Relaxed structures from a DFT study of Ni(cyclo[CCHCHCHCH])(NO) adsorbed on Ni/Si-terminated NiSi(111)

They can include metastable forms and reference structures, such as a clean host or a free molecule. Learned potentials proposed many of the starting structures, and made any amorphous part.

A slab (C5H4NNi43OSi48), relaxed in rev-vdW-DF2 with the first 51 atoms held:
102
Lattice="12.2077 0 0 -3.6401 9.4845 0 0 0 25" pbc="T T F"
Si 10.925 0.632 6
Si 5.643 3.794 6
Si 0.36 6.955 6
Ni 10.224 2.833 6.214
Ni 4.942 5.995 6.214
Ni -0.341 9.156 6.214
Si 5.426 0.475 6.349
Si 0.144 3.637 6.349
Si 7.069 6.798 6.349
Si 1.746 1.488 6.425
Si 8.671 4.65 6.425
Si 3.389 7.811 6.425
Ni 3.874 2.291 6.56
Ni -1.409 5.453 6.56
Ni 5.516 8.614 6.56
Si 8.455 1.331 6.774
Si 3.172 4.492 6.774
Si -2.11 7.654 6.774
Ni 6.365 2.25 7.511
Ni 1.083 5.412 7.511
Ni 8.008 8.573 7.511
Ni -0.119 1.743 7.78
Ni 6.806 4.905 7.78
Ni 1.523 8.066 7.78
Si 9.998 2.662 8.517
Si 4.716 5.824 8.517
Si -0.567 8.985 8.517
Ni 2.372 1.702 8.731
Ni 9.297 4.863 8.731
Ni 4.015 8.025 8.731
Si 6.102 0.357 8.942
Si 4.499 2.505 8.866
Si 0.82 3.518 8.942
Si -0.783 5.667 8.866
Si 7.745 6.68 8.942
Si 6.142 8.828 8.866
Ni 8.229 1.16 9.077
Ni 2.947 4.321 9.077
Ni -2.336 7.483 9.077
Si 0.603 0.2 9.291
Si 7.528 3.361 9.291
Si 2.246 6.522 9.291
Ni 10.721 1.119 10.028
Ni 5.438 4.28 10.028
Ni 0.156 7.441 10.028
Ni 4.236 0.612 10.296
Ni -1.046 3.773 10.296
Ni 5.879 6.934 10.296
Si 2.147 1.531 11.033
Si 9.072 4.692 11.033
Si 3.789 7.854 11.033
Ni 8.38 6.906 11.249
Ni 6.689 0.551 11.314
Ni 1.414 3.713 11.306
Si 8.852 1.295 11.428
Si 5.163 2.376 11.417
Si 3.54 4.482 11.398
Si -1.685 7.686 11.442
Si -0.12 5.539 11.461
Si 6.809 8.681 11.526
Ni 7.332 3.156 11.575
Ni 2.026 6.312 11.571
Ni -3.267 9.478 11.587
Si 6.68 5.39 11.704
Si -0.308 2.206 11.792
Si 1.282 8.531 11.789
Ni 4.538 6.257 12.414
Ni 9.798 3.092 12.507
Ni -0.831 9.476 12.649
Ni -1.987 5.759 12.837
Ni 3.302 2.624 12.854
Ni 4.901 8.859 12.884
Ni 5.803 2.386 13.575
Si 6.489 0.154 13.697
Ni 0.468 5.675 13.67
Si 8.204 6.585 13.669
Si 1.289 3.447 13.829
Si 4.478 4.339 13.833
Ni 6.641 4.88 13.836
Ni 7.262 8.719 13.839
Si 2.561 6.559 13.874
Si -2.799 9.451 13.937
Si 9.52 1.163 14.026
Ni -0.509 1.819 13.974
Si 7.922 3.002 13.955
Ni 1.044 8.197 13.989
Si -1.112 7.513 14.064
Si -1.072 4.046 14.185
Si 4.139 0.96 14.333
Si 5.668 7.044 14.262
N 3.586 5.552 14.995
Ni 2.994 3.655 15.484
O 4.682 6.429 15.588
C 3.627 1.718 15.984
H 1.376 1.453 16.165
C 2.273 1.981 16.475
H 5.554 2.73 16.549
C 4.481 2.627 16.697
C 2.319 3.023 17.438
C 3.681 3.444 17.545
H 1.471 3.436 17.977
H 4.046 4.274 18.146

A slab (C5H4NNi43OSi48), relaxed in rev-vdW-DF2 with the first 51 atoms held:
102
Lattice="12.2077 0 0 -3.6401 9.4845 0 0 0 25" pbc="T T F"
Si 10.925 0.632 6
Si 5.643 3.794 6
Si 0.36 6.955 6
Ni 10.224 2.833 6.214
Ni 4.942 5.995 6.214
Ni -0.341 9.156 6.214
Si 5.426 0.475 6.349
Si 0.144 3.637 6.349
Si 7.069 6.798 6.349
Si 1.746 1.488 6.425
Si 8.671 4.65 6.425
Si 3.389 7.811 6.425
Ni 3.874 2.291 6.56
Ni -1.409 5.453 6.56
Ni 5.516 8.614 6.56
Si 8.455 1.331 6.774
Si 3.172 4.492 6.774
Si -2.11 7.654 6.774
Ni 6.365 2.25 7.511
Ni 1.083 5.412 7.511
Ni 8.008 8.573 7.511
Ni -0.119 1.743 7.78
Ni 6.806 4.905 7.78
Ni 1.523 8.066 7.78
Si 9.998 2.662 8.517
Si 4.716 5.824 8.517
Si -0.567 8.985 8.517
Ni 2.372 1.702 8.731
Ni 9.297 4.863 8.731
Ni 4.015 8.025 8.731
Si 6.102 0.357 8.942
Si 4.499 2.505 8.866
Si 0.82 3.518 8.942
Si -0.783 5.667 8.866
Si 7.745 6.68 8.942
Si 6.142 8.828 8.866
Ni 8.229 1.16 9.077
Ni 2.947 4.321 9.077
Ni -2.336 7.483 9.077
Si 0.603 0.2 9.291
Si 7.528 3.361 9.291
Si 2.246 6.522 9.291
Ni 10.721 1.119 10.028
Ni 5.438 4.28 10.028
Ni 0.156 7.441 10.028
Ni 4.236 0.612 10.296
Ni -1.046 3.773 10.296
Ni 5.879 6.934 10.296
Si 2.147 1.531 11.033
Si 9.072 4.692 11.033
Si 3.789 7.854 11.033
Ni 6.736 0.584 11.206
Ni 8.385 6.888 11.226
Ni 1.423 3.722 11.277
Si 8.863 1.384 11.393
Si 3.57 4.481 11.416
Si -0.102 5.545 11.431
Si -1.696 7.691 11.419
Si 6.811 8.702 11.447
Si 5.195 2.369 11.536
Ni 7.326 3.202 11.601
Ni 2.035 6.338 11.592
Ni -3.247 9.479 11.589
Si -0.342 2.223 11.761
Si 6.606 5.396 11.78
Si 1.35 8.571 11.769
Ni 4.469 6.287 12.514
Ni 9.717 3.153 12.622
Ni -0.818 9.47 12.639
Ni -1.965 5.765 12.801
Ni 4.906 8.929 12.776
Ni 3.292 2.599 12.882
Si 8.061 6.697 13.545
Si 6.604 0.399 13.598
Ni 0.508 5.635 13.649
Ni 7.324 8.92 13.648
Si 1.225 3.374 13.678
Ni 5.776 2.591 13.805
Si 9.392 1.212 13.947
Ni -0.612 1.914 13.922
Ni 6.33 5.084 13.931
Si -0.819 7.484 13.918
Si 0.918 0.295 13.994
Si 4.178 4.394 14.046
Si 2.623 6.336 13.968
Ni 1.3 8.215 13.957
Si 7.928 3.341 14.219
Si 5.753 7.297 14.235
Si 4.25 0.929 14.29
Si -1.131 4.176 14.275
Ni 9.304 6.128 15.278
N -1.892 7.664 15.292
O -2.448 8.956 15.493
C 8.849 4.034 15.737
C 10.298 3.727 16.046
H 10.529 2.654 16.184
C 8.415 4.962 16.71
H 7.386 5.303 16.837
C -1.586 4.553 17.233
C 9.515 5.252 17.623
H -0.601 4.592 17.695
H 9.458 5.959 18.45

A slab (C5H4NNi43OSi48), relaxed in rev-vdW-DF2 with the first 51 atoms held:
102
Lattice="12.2077 0 0 -3.6401 9.4845 0 0 0 25" pbc="T T F"
Si 10.925 0.632 6
Si 5.643 3.794 6
Si 0.36 6.955 6
Ni 10.224 2.833 6.214
Ni 4.942 5.995 6.214
Ni -0.341 9.156 6.214
Si 5.426 0.475 6.349
Si 0.144 3.637 6.349
Si 7.069 6.798 6.349
Si 1.746 1.488 6.425
Si 8.671 4.65 6.425
Si 3.389 7.811 6.425
Ni 3.874 2.291 6.56
Ni -1.409 5.453 6.56
Ni 5.516 8.614 6.56
Si 8.455 1.331 6.774
Si 3.172 4.492 6.774
Si -2.11 7.654 6.774
Ni 6.365 2.25 7.511
Ni 1.083 5.412 7.511
Ni 8.008 8.573 7.511
Ni -0.119 1.743 7.78
Ni 6.806 4.905 7.78
Ni 1.523 8.066 7.78
Si 9.998 2.662 8.517
Si 4.716 5.824 8.517
Si -0.567 8.985 8.517
Ni 2.372 1.702 8.731
Ni 9.297 4.863 8.731
Ni 4.015 8.025 8.731
Si 6.102 0.357 8.942
Si 4.499 2.505 8.866
Si 0.82 3.518 8.942
Si -0.783 5.667 8.866
Si 7.745 6.68 8.942
Si 6.142 8.828 8.866
Ni 8.229 1.16 9.077
Ni 2.947 4.321 9.077
Ni -2.336 7.483 9.077
Si 0.603 0.2 9.291
Si 7.528 3.361 9.291
Si 2.246 6.522 9.291
Ni 10.721 1.119 10.028
Ni 5.438 4.28 10.028
Ni 0.156 7.441 10.028
Ni 4.236 0.612 10.296
Ni -1.046 3.773 10.296
Ni 5.879 6.934 10.296
Si 2.147 1.531 11.033
Si 9.072 4.692 11.033
Si 3.789 7.854 11.033
Ni 6.746 0.549 11.211
Ni 8.335 6.888 11.25
Si 8.879 1.357 11.414
Si 5.229 2.361 11.412
Ni 1.413 3.724 11.406
Si 3.567 4.533 11.406
Si -1.716 7.656 11.405
Si 6.815 8.71 11.446
Si -0.12 5.539 11.455
Ni 0.399 0.008 11.577
Ni 7.332 3.164 11.552
Ni 2.037 6.332 11.615
Si -0.355 2.196 11.785
Si 6.597 5.379 11.811
Si 1.33 8.554 11.808
Ni -0.785 9.432 12.52
Ni 9.756 3.165 12.562
Ni 4.464 6.323 12.634
Ni 3.362 2.502 12.726
Ni -2.077 5.83 12.834
Ni 4.932 8.977 12.816
Si 6.564 0.293 13.607
Ni 0.318 5.947 13.618
Ni 7.386 8.925 13.642
Ni 5.775 2.513 13.664
Si 8.126 6.66 13.655
Si 4.302 4.259 13.847
Si 1.484 2.873 13.944
Si 7.864 3.307 13.929
Si 0.934 0.095 13.955
Si 9.462 1.264 14.04
Ni -0.537 1.872 14.007
Si -0.926 4.128 13.992
Ni 6.381 5.106 14.034
Si 2.531 6.457 14.023
Ni 1.1 8.278 14.022
Si -1.145 7.65 14.081
Si 4.2 0.964 14.267
Si 5.813 7.439 14.295
N 2.896 4.834 14.799
O 1.925 3.871 15.289
Ni 4.243 5.835 15.72
C 5.459 7.382 16.125
H 3.517 8.512 16.359
H 6.91 5.74 16.727
C 4.169 7.707 16.691
C 5.948 6.226 16.876
C 3.871 6.763 17.712
C 4.964 5.854 17.828
H 2.96 6.741 18.306
H 5.032 5.024 18.527

A slab (C5H4NNi43OSi48), relaxed in rev-vdW-DF2 with the first 51 atoms held:
102
Lattice="12.2077 0 0 -3.6401 9.4845 0 0 0 25" pbc="T T F"
Si 10.925 0.632 6
Si 5.643 3.794 6
Si 0.36 6.955 6
Ni 10.224 2.833 6.214
Ni 4.942 5.995 6.214
Ni -0.341 9.156 6.214
Si 5.426 0.475 6.349
Si 0.144 3.637 6.349
Si 7.069 6.798 6.349
Si 1.746 1.488 6.425
Si 8.671 4.65 6.425
Si 3.389 7.811 6.425
Ni 3.874 2.291 6.56
Ni -1.409 5.453 6.56
Ni 5.516 8.614 6.56
Si 8.455 1.331 6.774
Si 3.172 4.492 6.774
Si -2.11 7.654 6.774
Ni 6.365 2.25 7.511
Ni 1.083 5.412 7.511
Ni 8.008 8.573 7.511
Ni -0.119 1.743 7.78
Ni 6.806 4.905 7.78
Ni 1.523 8.066 7.78
Si 9.998 2.662 8.517
Si 4.716 5.824 8.517
Si -0.567 8.985 8.517
Ni 2.372 1.702 8.731
Ni 9.297 4.863 8.731
Ni 4.015 8.025 8.731
Si 6.102 0.357 8.942
Si 4.499 2.505 8.866
Si 0.82 3.518 8.942
Si -0.783 5.667 8.866
Si 7.745 6.68 8.942
Si 6.142 8.828 8.866
Ni 8.229 1.16 9.077
Ni 2.947 4.321 9.077
Ni -2.336 7.483 9.077
Si 0.603 0.2 9.291
Si 7.528 3.361 9.291
Si 2.246 6.522 9.291
Ni 10.721 1.119 10.028
Ni 5.438 4.28 10.028
Ni 0.156 7.441 10.028
Ni 4.236 0.612 10.296
Ni -1.046 3.773 10.296
Ni 5.879 6.934 10.296
Si 2.147 1.531 11.033
Si 9.072 4.692 11.033
Si 3.789 7.854 11.033
Ni 1.455 3.72 11.201
Ni 8.367 6.882 11.232
Ni 6.709 0.582 11.322
Si 8.848 1.353 11.425
Si 5.166 2.385 11.429
Si 3.576 4.517 11.392
Si -1.697 7.661 11.426
Si -0.103 5.525 11.493
Si 6.819 8.699 11.457
Ni 0.407 0.01 11.578
Ni 7.32 3.173 11.591
Ni 2.023 6.333 11.574
Si 1.335 8.544 11.745
Si -0.301 2.232 11.765
Si 6.601 5.395 11.778
Ni 4.48 6.3 12.54
Ni -0.799 9.451 12.591
Ni 9.731 3.094 12.655
Ni 3.274 2.627 12.822
Ni -1.997 5.744 12.843
Ni 4.95 8.944 12.86
Ni 5.714 2.568 13.597
Si 1.296 3.485 13.606
Si 8.195 6.571 13.633
Ni 0.441 5.683 13.729
Ni 7.432 8.803 13.661
Si 6.585 0.161 13.806
Ni -0.382 1.841 13.935
Si 2.574 6.402 13.932
Ni 1.116 8.162 13.887
Si 9.687 1.099 14.048
Si 7.852 3.393 14.023
Si 4.197 4.399 13.974
Ni 6.365 5.098 13.965
Si -1.081 7.523 14.009
Si -2.676 9.471 13.998
Si 4.13 0.967 14.242
Si 5.836 7.289 14.247
Si -1.05 4.047 14.252
N 8.008 2.39 15.469
O 9.137 1.504 15.597
Ni 6.356 1.532 15.682
C 4.394 1.074 16.095
H 4.16 3.283 16.527
H 1.668 8.526 16.512
C 5.254 0.101 16.758
C 4.631 2.334 16.776
C 6.021 0.766 17.739
C 5.621 2.143 17.755
H 6.77 0.312 18.384
H 6.053 2.92 18.382

A slab (C5H4NNi43OSi48), relaxed in rev-vdW-DF2 with the first 51 atoms held:
102
Lattice="12.2077 0 0 -3.6401 9.4845 0 0 0 25" pbc="T T F"
Si 10.925 0.632 6
Si 5.643 3.794 6
Si 0.36 6.955 6
Ni 10.224 2.833 6.214
Ni 4.942 5.995 6.214
Ni -0.341 9.156 6.214
Si 5.426 0.475 6.349
Si 0.144 3.637 6.349
Si 7.069 6.798 6.349
Si 1.746 1.488 6.425
Si 8.671 4.65 6.425
Si 3.389 7.811 6.425
Ni 3.874 2.291 6.56
Ni -1.409 5.453 6.56
Ni 5.516 8.614 6.56
Si 8.455 1.331 6.774
Si 3.172 4.492 6.774
Si -2.11 7.654 6.774
Ni 6.365 2.25 7.511
Ni 1.083 5.412 7.511
Ni 8.008 8.573 7.511
Ni -0.119 1.743 7.78
Ni 6.806 4.905 7.78
Ni 1.523 8.066 7.78
Si 9.998 2.662 8.517
Si 4.716 5.824 8.517
Si -0.567 8.985 8.517
Ni 2.372 1.702 8.731
Ni 9.297 4.863 8.731
Ni 4.015 8.025 8.731
Si 6.102 0.357 8.942
Si 4.499 2.505 8.866
Si 0.82 3.518 8.942
Si -0.783 5.667 8.866
Si 7.745 6.68 8.942
Si 6.142 8.828 8.866
Ni 8.229 1.16 9.077
Ni 2.947 4.321 9.077
Ni -2.336 7.483 9.077
Si 0.603 0.2 9.291
Si 7.528 3.361 9.291
Si 2.246 6.522 9.291
Ni 10.721 1.119 10.028
Ni 5.438 4.28 10.028
Ni 0.156 7.441 10.028
Ni 4.236 0.612 10.296
Ni -1.046 3.773 10.296
Ni 5.879 6.934 10.296
Si 2.147 1.531 11.033
Si 9.072 4.692 11.033
Si 3.789 7.854 11.033
Ni 6.732 0.569 11.22
Ni 1.403 3.729 11.281
Ni 8.339 6.874 11.274
Si 8.87 1.394 11.405
Si 3.551 4.484 11.396
Si -1.703 7.68 11.379
Si 5.166 2.368 11.466
Si -0.07 5.558 11.527
Si 6.808 8.707 11.455
Ni 0.374 0.004 11.56
Ni 7.315 3.191 11.611
Ni 2.064 6.348 11.593
Si -0.336 2.216 11.801
Si 6.6 5.367 11.756
Si 1.315 8.543 11.787
Ni 4.516 6.262 12.512
Ni 9.769 3.183 12.607
Ni -0.84 9.453 12.599
Ni 3.248 2.562 12.828
Ni -2.001 5.802 12.79
Ni 4.929 8.952 12.782
Si 6.549 0.298 13.589
Ni 5.681 2.49 13.679
Si 1.22 3.444 13.683
Si 8.447 7.077 13.674
Ni 7.27 9.04 13.701
Ni 0.587 5.703 13.789
Si 0.873 0.189 13.926
Si 4.065 4.354 13.945
Ni 6.291 4.876 13.923
Si -0.974 7.509 13.937
Si 9.42 1.289 13.979
Ni -0.572 1.984 14.003
Si 7.815 3.122 14.048
Ni 1.227 8.175 13.983
Si 4.193 0.886 14.274
Si 3 6.689 14.281
Si 5.673 7.303 14.341
Si -1.161 4.25 14.351
N 7.186 6.349 14.731
O 4.33 7.145 15.345
Ni 8.128 4.875 15.556
C 10.139 4.473 16.003
H -1.971 6.686 16.37
H 9.288 2.424 16.459
C 9.256 3.498 16.633
C 9.8 5.719 16.617
C 8.449 4.144 17.624
C 8.765 5.516 17.594
H 8.296 6.299 18.184
H 7.706 3.66 18.252
